Relaxed structures from a DFT study of the coincidence interface of C54 TiSi2(001) with bcc Ta(110)

They can include metastable forms and reference structures, such as a clean host or a free molecule. Learned potentials proposed many of the starting structures, and made any amorphous part.

A slab (Si72Ta60Ti36), relaxed in r2SCAN with the first 33 atoms held:
168
Lattice="7.1153 4.1324 0 -7.2 12.3972 0 0 0 33.6755" pbc="T T F"
Ta 2.035 4.507 13.26
Ta 0.564 1.54 13.644
Ta -2.115 6.433 13.645
Ta 3.507 7.469 13.643
Ta -0.79 9.544 13.592
Ta -2.353 11.867 13.586
Ta -1.022 14.981 13.632
Ta 3.406 1.986 13.666
Ta -0.773 4.052 13.711
Ta 4.842 4.965 13.701
Ta 0.659 7.025 13.665
Ta -3.633 8.828 13.72
Ta 0.491 12.584 13.719
Ta 2.095 10.055 13.849
Ta -5.242 11.346 13.849
Si 4.44 3.232 15.749
Si -2.848 10.268 15.745
Si -0.292 11.151 15.744
Si -0.367 5.791 15.759
Si 2.057 1.671 15.882
Ti 2.036 4.512 15.876
Si 4.355 6.055 15.944
Si -3.042 7.256 15.897
Si 2.013 7.353 15.877
Si -0.079 14.169 15.878
Si -0.278 2.968 15.952
Ti 6.834 4.41 16.019
Ti -0.439 8.493 15.991
Ti 4.353 8.743 16.02
Ti -2.695 12.928 15.989
Ti 1.994 12.774 16.105
Si 1.973 9.988 16.34
Si -5.097 11.433 16.34
Ta 1.316 2.973 6.789
Ta 4.163 3.528 6.793
Ta -0.099 5.485 6.795
Ta 2.748 6.04 6.789
Ta 5.59 6.573 6.8
Ta -1.557 7.957 6.817
Ta 1.308 8.521 6.815
Ta 4.16 9.086 6.801
Ta -2.995 10.426 6.826
Ta -0.142 10.981 6.826
Ta 2.706 11.539 6.826
Ta -4.445 12.887 6.813
Ta -1.579 13.451 6.814
Ta 1.273 14.001 6.824
Ta -0.181 16.456 6.799
Ta 0.606 1.457 8.999
Ta 3.458 2.007 8.999
Ta -0.817 3.962 8.988
Ta 2.032 4.506 8.966
Ta 4.881 5.051 8.986
Ta -2.239 6.444 9.029
Ta 0.606 7.005 9.002
Ta 3.459 7.556 9.001
Ta -0.834 9.473 9.031
Ta 2.023 10.034 9.047
Ta -5.16 11.375 9.045
Ta -2.303 11.934 9.029
Ta -0.898 14.964 9.025
Ta -3.698 8.912 9.052
Ta 0.561 12.496 9.051
Ta 1.279 2.922 11.282
Ta 4.161 3.521 11.3
Ta 6.997 4.08 11.329
Ta -0.097 5.49 11.304
Ta 2.786 6.09 11.28
Ta 5.591 6.574 11.337
Ta -1.533 7.944 11.332
Ta 4.183 9.067 11.335
Ta -3.013 10.413 11.349
Ta -1.605 13.462 11.325
Ta 1.331 8.556 11.357
Ta -0.126 10.994 11.35
Ta 2.704 11.527 11.399
Ta -4.467 12.852 11.355
Ta 1.273 14.015 11.396
Si 3.281 3.851 18.034
Si 0.795 5.179 18.033
Ti -1.569 14.868 18.04
Ti 0.88 2.433 18.121
Si -1.47 3.816 18.106
Si 5.547 5.214 18.1
Ti -1.559 6.552 18.051
Ti 3.196 6.596 18.119
Si 0.834 7.953 18.106
Si -1.626 9.285 18.101
Si -1.507 12.127 18.089
Si -3.967 13.464 18.106
Si -3.903 7.968 18.196
Si 3.205 9.301 18.24
Ti -3.857 10.693 18.244
Ti 0.725 10.724 18.239
Si -6.334 12.124 18.236
Si 0.77 13.452 18.186
Ti 3.227 2.471 20.245
Si 5.64 3.846 20.23
Si 0.883 3.863 20.243
Si -1.582 5.172 20.246
Si 3.175 5.169 20.234
Ti 0.838 6.558 20.247
Si -1.506 7.948 20.235
Si -1.615 13.474 20.22
Si 0.835 1.086 20.294
Ti 5.586 6.581 20.264
Si 3.244 7.951 20.306
Si -3.96 9.304 20.33
Si 0.793 9.276 20.288
Ti -1.563 10.71 20.257
Ti 3.193 10.705 20.31
Si -3.916 12.137 20.293
Si 0.836 12.113 20.309
Ti 0.809 14.842 20.304
Si -0.303 1.784 22.387
Si 2.005 3.157 22.399
Ti -0.343 4.525 22.407
Ti 4.417 4.517 22.377
Si -2.672 5.899 22.426
Si 2.072 5.908 22.414
Si -0.386 7.233 22.411
Si 4.366 7.248 22.427
Ti -2.722 8.624 22.416
Ti 2.007 8.633 22.419
Si -5.084 10.037 22.417
Si -0.346 10.015 22.387
Si -2.791 11.385 22.398
Si 1.959 11.405 22.389
Ti -5.153 12.78 22.404
Ti -0.398 12.787 22.382
Si -2.744 14.171 22.372
Si -0.447 15.51 22.373
Si 2.074 1.78 24.531
Si -0.327 3.123 24.53
Si 4.371 3.114 24.506
Ti 6.814 4.482 24.493
Si -0.262 5.916 24.543
Si 4.46 5.871 24.538
Si -2.926 7.254 24.531
Ti -0.292 8.675 24.545
Si 2.055 10.091 24.506
Si -0.384 11.394 24.497
Ti -2.754 12.788 24.539
Ti 1.996 12.783 24.532
Si -0.331 14.166 24.514
Ti 2.02 4.54 24.625
Si 1.998 7.251 24.578
Ti 4.363 8.621 24.631
Si -2.696 10.005 24.566
Si -5.153 11.384 24.556
Si -1.827 6.253 26.367
Si -1.458 3.496 26.635
Si 2.461 8.85 26.554
Si -1.434 12.042 26.591
Si -4.072 13.476 26.638
Ti -1.603 14.767 26.615
Ti 0.816 2.345 26.688
Si 3.303 3.686 26.735
Si 5.61 5.036 26.656
Ti 3.283 6.415 26.694
Ti 0.501 7.145 26.687
Si -1.581 9.447 26.711
Ti -3.894 10.706 26.674
Ti 0.798 10.738 26.66
Si -6.332 12.014 26.669
Si 0.783 13.497 26.701
Si -4.232 8.137 26.921
Si 1.309 4.766 27.282

A slab (Si72Ta60Ti36), relaxed in r2SCAN with the first 33 atoms held:
168
Lattice="7.1153 4.1324 0 -7.2 12.3972 0 0 0 33.7585" pbc="T T F"
Ta 2.035 4.507 15.764
Ta 0.564 1.54 16.147
Ta -2.115 6.433 16.149
Ta 3.507 7.469 16.147
Ta -0.79 9.544 16.095
Ta -2.353 11.867 16.09
Ta -1.022 14.981 16.135
Ta 3.406 1.986 16.169
Ta -0.773 4.052 16.215
Ta 4.842 4.965 16.205
Ta 0.659 7.025 16.169
Ta -3.633 8.828 16.224
Ta 0.491 12.584 16.223
Ta 2.095 10.055 16.353
Ta -5.242 11.346 16.353
Si -2.848 10.268 18.249
Si -0.292 11.151 18.248
Si 4.44 3.232 18.253
Si -0.367 5.791 18.263
Si 2.057 1.671 18.386
Ti 2.036 4.512 18.38
Si 4.355 6.055 18.448
Si -3.042 7.256 18.401
Si 2.013 7.353 18.381
Si -0.079 14.169 18.382
Si -0.278 2.968 18.456
Ti 6.834 4.41 18.523
Ti -0.439 8.493 18.495
Ti 4.353 8.743 18.524
Ti -2.695 12.928 18.492
Ti 1.994 12.774 18.608
Si 1.973 9.988 18.843
Si -5.097 11.433 18.844
Si 3.896 4.023 6.011
Si 1.095 13.719 6.004
Ti 1.356 11.193 6.668
Ti -1.164 15.015 6.7
Ti 0.849 1.778 6.849
Ti 3.675 6.73 7.047
Ti 0.441 7.065 6.984
Si 2.938 9.276 7.021
Ti -3.095 11.753 6.982
Si -5.738 11.675 7.122
Si -0.565 4.043 7.236
Si 5.596 5.051 7.223
Si -3.917 9.047 7.211
Si -0.62 12.564 7.171
Si 1.862 4.799 7.298
Si -1.971 6.234 7.253
Si -0.565 9.483 7.284
Si -3.726 14.335 7.34
Ta 1.106 13.848 8.944
Ta 4.177 3.714 9.102
Ta 2.809 11.391 9.081
Ta 1.373 3.021 9.192
Ta -1.478 7.953 9.202
Ta 1.377 8.598 9.153
Ta -4.535 12.78 9.228
Ta -1.814 13.506 9.202
Ta -0.193 16.434 9.171
Ta -0.078 5.533 9.3
Ta 5.676 6.58 9.257
Ta 4.287 8.947 9.273
Ta -3.02 10.336 9.258
Ta -0.165 11.051 9.27
Ta 2.687 6.104 9.421
Ta 0.621 1.421 11.507
Ta 2.059 4.481 11.52
Ta 4.904 5.044 11.529
Ta -2.224 6.469 11.549
Ta -3.708 8.883 11.51
Ta 2.017 10.041 11.519
Ta -5.205 11.288 11.511
Ta -2.334 11.926 11.536
Ta 0.56 12.508 11.508
Ta -3.727 14.397 11.518
Ta -0.928 14.948 11.508
Ta -0.782 3.979 11.563
Ta 0.625 7.061 11.568
Ta 3.508 7.602 11.615
Ta -0.838 9.488 11.552
Ta 1.299 2.908 13.775
Ta 4.177 3.51 13.807
Ta -0.093 5.508 13.833
Ta 2.792 6.09 13.802
Ta -1.517 7.966 13.827
Ta -3.035 10.401 13.831
Ta -0.132 11.013 13.835
Ta -1.629 13.446 13.815
Ta -0.194 16.458 13.815
Ta 5.608 6.561 13.86
Ta 1.343 8.589 13.865
Ta 4.194 9.083 13.856
Ta 2.718 11.537 13.874
Ta -4.48 12.83 13.851
Ta 1.25 13.996 13.867
Si 3.281 3.842 20.517
Si 0.796 5.184 20.519
Ti -1.568 14.859 20.546
Ti 0.88 2.421 20.611
Si -1.474 3.815 20.594
Si 5.548 5.211 20.592
Ti -1.556 6.564 20.551
Ti 3.196 6.605 20.607
Si 0.836 7.965 20.608
Si -1.626 9.291 20.605
Si -1.499 12.132 20.6
Si -3.96 13.459 20.608
Si -3.898 7.977 20.714
Si 3.209 9.311 20.745
Si -6.335 12.112 20.744
Si 0.77 13.445 20.711
Ti -3.858 10.688 20.762
Ti 0.732 10.734 20.762
Ti 3.253 2.473 22.723
Si 5.663 3.85 22.706
Si 0.886 3.862 22.692
Si -1.588 5.175 22.708
Si 3.188 5.163 22.69
Ti 0.821 6.553 22.723
Ti 5.595 6.578 22.747
Si 0.847 1.077 22.802
Si 3.227 7.948 22.802
Si -1.529 7.964 22.762
Si 0.784 9.264 22.792
Ti -1.562 10.712 22.761
Ti 3.164 10.708 22.828
Si -3.909 12.159 22.791
Si -1.596 13.46 22.758
Ti 0.826 14.847 22.827
Si -3.955 9.286 22.865
Si 0.83 12.137 22.863
Si 2.004 3.146 24.85
Ti -0.355 4.497 24.841
Ti 4.429 4.527 24.84
Si 2.07 5.876 24.849
Si -0.29 1.821 24.907
Si -2.699 5.833 24.892
Si -0.385 7.18 24.884
Si 4.364 7.203 24.906
Si -0.364 10.005 24.896
Si -2.761 11.42 24.895
Si -2.739 14.242 24.882
Si -0.427 15.59 24.891
Ti -2.732 8.621 25.038
Ti 1.999 8.623 24.959
Si -5.099 10.052 24.957
Si 1.973 11.374 24.956
Ti -5.125 12.8 24.956
Ti -0.393 12.803 25.035
Ti -0.266 0.467 27.042
Si 2.141 1.924 26.985
Si -0.371 3.212 27.045
Ti 2.037 4.511 27.038
Si 4.444 5.813 27.045
Si -2.727 7.002 27.043
Si 1.934 7.095 26.983
Ti -0.411 8.558 26.986
Ti 4.339 8.557 27.041
Ti 1.995 12.78 27.038
Ti -2.712 12.866 26.986
Si -0.396 14.419 27.04
Si 4.412 3.234 27.064
Si -0.337 5.789 27.066
Si 2.037 10.136 27.09
Si -2.755 10.271 27.06
Si -0.372 11.155 27.06
Si -5.163 11.295 27.09

A slab (Si72Ta60Ti36, net moment 1.9 μB), relaxed in r2SCAN with the first 33 atoms held:
168
Lattice="7.1153 4.1324 0 -7.2 12.3972 0 0 0 33.7585" pbc="T T F"
Ta 2.035 4.507 15.764
Ta 0.564 1.54 16.147
Ta -2.115 6.433 16.149
Ta 3.507 7.469 16.147
Ta -0.79 9.544 16.095
Ta -2.353 11.867 16.09
Ta -1.022 14.981 16.135
Ta 3.406 1.986 16.169
Ta -0.773 4.052 16.215
Ta 4.842 4.965 16.205
Ta 0.659 7.025 16.169
Ta -3.633 8.828 16.224
Ta 0.491 12.584 16.223
Ta 2.095 10.055 16.353
Ta -5.242 11.346 16.353
Si -2.848 10.268 18.249
Si -0.292 11.151 18.248
Si 4.44 3.232 18.253
Si -0.367 5.791 18.263
Si 2.057 1.671 18.386
Ti 2.036 4.512 18.38
Si 4.355 6.055 18.448
Si -3.042 7.256 18.401
Si 2.013 7.353 18.381
Si -0.079 14.169 18.382
Si -0.278 2.968 18.456
Ti 6.834 4.41 18.523
Ti -0.439 8.493 18.495
Ti 4.353 8.743 18.524
Ti -2.695 12.928 18.492
Ti 1.994 12.774 18.608
Si 1.973 9.988 18.843
Si -5.097 11.433 18.844
Si 3.895 3.995 5.998
Si 1.111 13.721 6.007
Ti 1.357 11.19 6.667
Ti -1.15 15.014 6.703
Ti 0.847 1.79 6.847
Ti 3.656 6.732 7.03
Ti 0.441 7.035 6.988
Si 2.949 9.285 7.025
Ti -3.069 11.718 6.975
Si -5.723 11.677 7.125
Si -0.561 4.067 7.236
Si 5.588 5.044 7.211
Si -3.898 9.033 7.217
Si -0.606 12.571 7.174
Si 1.863 4.758 7.3
Si -1.979 6.244 7.262
Si -0.56 9.471 7.277
Si -3.707 14.319 7.331
Ta 1.113 13.85 8.946
Ta 4.176 3.705 9.101
Ta 1.373 8.599 9.148
Ta 2.809 11.392 9.089
Ta 1.37 3.013 9.208
Ta 5.678 6.582 9.246
Ta -1.479 7.954 9.209
Ta -4.528 12.786 9.228
Ta -1.806 13.504 9.204
Ta -0.19 16.439 9.166
Ta -0.076 5.533 9.309
Ta 4.284 8.948 9.28
Ta -3.018 10.339 9.265
Ta -0.164 11.048 9.263
Ta 2.688 6.108 9.404
Ta 0.62 1.421 11.507
Ta 2.06 4.484 11.528
Ta 4.902 5.044 11.523
Ta -3.709 8.882 11.515
Ta 2.018 10.038 11.52
Ta -5.203 11.29 11.509
Ta -2.332 11.927 11.537
Ta 0.559 12.507 11.506
Ta -3.73 14.398 11.516
Ta -0.927 14.951 11.507
Ta -0.781 3.977 11.562
Ta -2.222 6.469 11.552
Ta 0.629 7.06 11.566
Ta 3.505 7.595 11.611
Ta -0.839 9.489 11.553
Ta 1.298 2.908 13.777
Ta 4.176 3.51 13.806
Ta -0.095 5.507 13.832
Ta 2.793 6.09 13.802
Ta -1.518 7.965 13.829
Ta -3.035 10.401 13.832
Ta -0.132 11.013 13.834
Ta -1.629 13.447 13.815
Ta -0.195 16.458 13.814
Ta 5.608 6.56 13.859
Ta 1.342 8.589 13.866
Ta 4.193 9.082 13.856
Ta 2.718 11.537 13.874
Ta -4.48 12.831 13.851
Ta 1.25 13.997 13.866
Si 3.281 3.842 20.517
Si 0.796 5.184 20.518
Ti -1.569 14.859 20.546
Ti 0.88 2.421 20.612
Si -1.474 3.815 20.594
Si 5.548 5.211 20.592
Ti -1.556 6.564 20.551
Ti 3.196 6.605 20.607
Si 0.836 7.965 20.608
Si -1.626 9.291 20.605
Si -1.5 12.132 20.601
Si -3.96 13.458 20.608
Si -3.899 7.977 20.714
Si 3.209 9.311 20.744
Si -6.335 12.112 20.744
Si 0.77 13.445 20.711
Ti -3.859 10.688 20.763
Ti 0.732 10.734 20.762
Ti 3.252 2.473 22.723
Si 5.661 3.85 22.706
Si 0.885 3.862 22.692
Si -1.589 5.175 22.708
Si 3.187 5.163 22.69
Ti 0.821 6.553 22.723
Ti 5.594 6.578 22.747
Si 0.847 1.076 22.803
Si 3.226 7.947 22.801
Si -1.53 7.964 22.761
Si 0.783 9.264 22.791
Ti -1.564 10.712 22.761
Ti 3.163 10.708 22.828
Si -3.91 12.159 22.792
Si -1.598 13.459 22.758
Ti 0.825 14.847 22.827
Si -3.956 9.286 22.865
Si 0.829 12.137 22.863
Si 2.003 3.148 24.849
Ti -0.356 4.498 24.841
Ti 4.428 4.527 24.84
Si 2.07 5.878 24.849
Si -0.291 1.821 24.907
Si -2.699 5.833 24.892
Si -0.386 7.181 24.884
Si 4.364 7.204 24.906
Si -0.365 10.004 24.896
Si -2.762 11.419 24.896
Si -2.74 14.242 24.883
Si -0.428 15.59 24.891
Ti -2.733 8.62 25.036
Ti 1.999 8.623 24.956
Si -5.1 10.05 24.957
Si 1.972 11.372 24.957
Ti -5.126 12.8 24.958
Ti -0.394 12.803 25.035
Ti -0.266 0.467 27.043
Si 2.139 1.929 26.984
Si -0.37 3.211 27.044
Ti 2.037 4.514 27.038
Si 4.445 5.814 27.044
Si -2.73 7.003 27.041
Si 1.933 7.1 26.984
Ti -0.412 8.558 26.988
Ti 4.34 8.557 27.042
Ti 1.994 12.777 27.039
Ti -2.715 12.865 26.988
Si -0.396 14.419 27.041
Si 4.411 3.233 27.064
Si -0.338 5.791 27.065
Si 2.036 10.128 27.09
Si -2.755 10.269 27.059
Si -0.372 11.155 27.058
Si -5.162 11.291 27.09

A slab (Si72Ta60Ti36), relaxed in r2SCAN with the first 33 atoms held:
168
Lattice="7.1153 4.1324 0 -7.2 12.3972 0 0 0 33.1497" pbc="T T F"
Ta 2.035 4.51 13.26
Ta 0.563 1.546 13.643
Ta -2.112 6.435 13.638
Ta 3.506 7.474 13.643
Ta -0.784 9.547 13.589
Ta -2.347 11.87 13.589
Ta -1.019 14.983 13.638
Ta 3.408 1.991 13.665
Ta -0.773 4.053 13.706
Ta 4.842 4.966 13.706
Ta 0.662 7.029 13.665
Ta -3.627 8.831 13.72
Ta 0.497 12.586 13.72
Ta 2.103 10.063 13.849
Ta -5.234 11.354 13.849
Si -2.843 10.267 15.744
Si -0.287 11.15 15.744
Si 4.438 3.231 15.754
Si -0.368 5.789 15.754
Si 2.057 1.669 15.879
Si -0.282 2.966 15.948
Ti 2.035 4.51 15.876
Si 4.351 6.053 15.948
Si -3.047 7.252 15.888
Si 2.012 7.351 15.879
Si -0.084 14.165 15.888
Ti 6.832 4.409 16.02
Ti -0.437 8.491 15.99
Ti 4.352 8.743 16.02
Ti -2.694 12.926 15.99
Ti 1.992 12.775 16.105
Si 1.97 9.986 16.34
Si -5.1 11.431 16.34
Ta 1.319 2.977 6.789
Ta 4.166 3.531 6.794
Ta -0.097 5.488 6.794
Ta 2.75 6.043 6.789
Ta 5.592 6.576 6.8
Ta -1.554 7.962 6.815
Ta 1.311 8.525 6.814
Ta 4.163 9.09 6.8
Ta -2.992 10.431 6.826
Ta -0.138 10.986 6.826
Ta 2.709 11.544 6.825
Ta -4.442 12.892 6.814
Ta -1.576 13.456 6.815
Ta 1.276 14.005 6.825
Ta -0.178 16.459 6.8
Ta 0.608 1.46 9
Ta 3.46 2.011 9.001
Ta -0.815 3.966 8.987
Ta 2.035 4.51 8.966
Ta 4.884 5.054 8.987
Ta -2.236 6.449 9.027
Ta 0.609 7.009 9.001
Ta 3.461 7.559 9
Ta -0.83 9.478 9.03
Ta 2.026 10.038 9.046
Ta -5.157 11.379 9.046
Ta -2.3 11.939 9.03
Ta -0.895 14.968 9.027
Ta -3.695 8.917 9.052
Ta 0.564 12.5 9.052
Ta 1.281 2.926 11.281
Ta 4.164 3.526 11.302
Ta 7 4.082 11.331
Ta -0.094 5.494 11.302
Ta 2.789 6.094 11.281
Ta 5.592 6.576 11.337
Ta -1.53 7.95 11.328
Ta 4.185 9.07 11.331
Ta -3.009 10.418 11.35
Ta -0.122 10.999 11.35
Ta -1.601 13.468 11.328
Ta 1.334 8.561 11.356
Ta 2.708 11.531 11.397
Ta -4.465 12.856 11.356
Ta 1.276 14.019 11.397
Si 3.276 3.844 18.02
Si 0.794 5.176 18.02
Ti -1.559 6.555 18.047
Ti -1.572 14.862 18.047
Ti 0.876 2.424 18.116
Si -1.476 3.812 18.101
Si 5.545 5.208 18.101
Ti 3.193 6.596 18.116
Si 0.836 7.961 18.097
Si -1.626 9.293 18.083
Si -1.504 12.124 18.083
Si -3.967 13.456 18.097
Si -3.902 7.968 18.203
Si 3.205 9.306 18.243
Ti -3.859 10.688 18.246
Ti 0.729 10.729 18.246
Si -6.336 12.111 18.243
Si 0.772 13.449 18.203
Ti 3.236 2.463 20.216
Si 5.644 3.841 20.238
Si 0.883 3.853 20.219
Si -1.575 5.179 20.238
Si 3.186 5.167 20.219
Ti 0.833 6.557 20.216
Si -1.522 7.952 20.228
Ti -1.565 10.709 20.24
Si -1.609 13.465 20.228
Si 0.837 1.078 20.298
Ti 5.592 6.576 20.259
Si 3.232 7.942 20.298
Si -3.966 9.305 20.338
Si 0.787 9.282 20.286
Ti 3.18 10.708 20.328
Si -3.917 12.135 20.286
Si 0.835 12.112 20.338
Ti 0.804 14.842 20.328
Si 2.002 3.1 22.347
Si 2.068 5.92 22.347
Si -0.308 1.753 22.405
Ti -0.327 4.504 22.374
Ti 4.397 4.516 22.374
Si -2.68 5.871 22.412
Si -0.384 7.229 22.352
Si 4.378 7.267 22.405
Ti -2.716 8.624 22.414
Ti 2.006 8.65 22.406
Si -5.096 10.005 22.448
Si -0.338 10.055 22.375
Si -2.792 11.362 22.375
Si 1.965 11.412 22.448
Ti -5.137 12.767 22.406
Ti -0.415 12.793 22.414
Si -2.747 14.189 22.352
Si -0.451 15.546 22.412
Si 2.118 1.77 24.525
Si -0.338 3.097 24.512
Si 4.348 3.136 24.523
Ti 2.035 4.51 24.463
Si -0.279 5.884 24.523
Si 4.407 5.923 24.512
Si -2.733 7.215 24.534
Si 1.951 7.25 24.525
Ti -0.367 8.635 24.48
Si -2.682 10.023 24.544
Si 2 10.053 24.539
Si -5.131 11.364 24.539
Si -0.448 11.394 24.544
Ti -2.764 12.782 24.48
Si -0.398 14.202 24.534
Ti 6.795 4.516 24.602
Ti 4.389 8.636 24.602
Ti 1.992 12.775 24.635
Ti 0.89 2.346 26.645
Ti 3.179 6.674 26.645
Si -1.326 3.715 26.658
Si 3.147 3.944 26.695
Si 0.923 5.076 26.695
Si 5.396 5.305 26.658
Ti -1.492 6.469 26.657
Si -3.705 7.84 26.679
Si 0.756 8.066 26.707
Si -1.471 9.205 26.719
Si 2.996 9.429 26.676
Ti -3.904 10.61 26.662
Ti 0.773 10.807 26.662
Si -6.127 11.988 26.676
Si -1.659 12.212 26.719
Si -3.887 13.351 26.707
Si 0.575 13.577 26.679
Ti -1.639 14.949 26.657
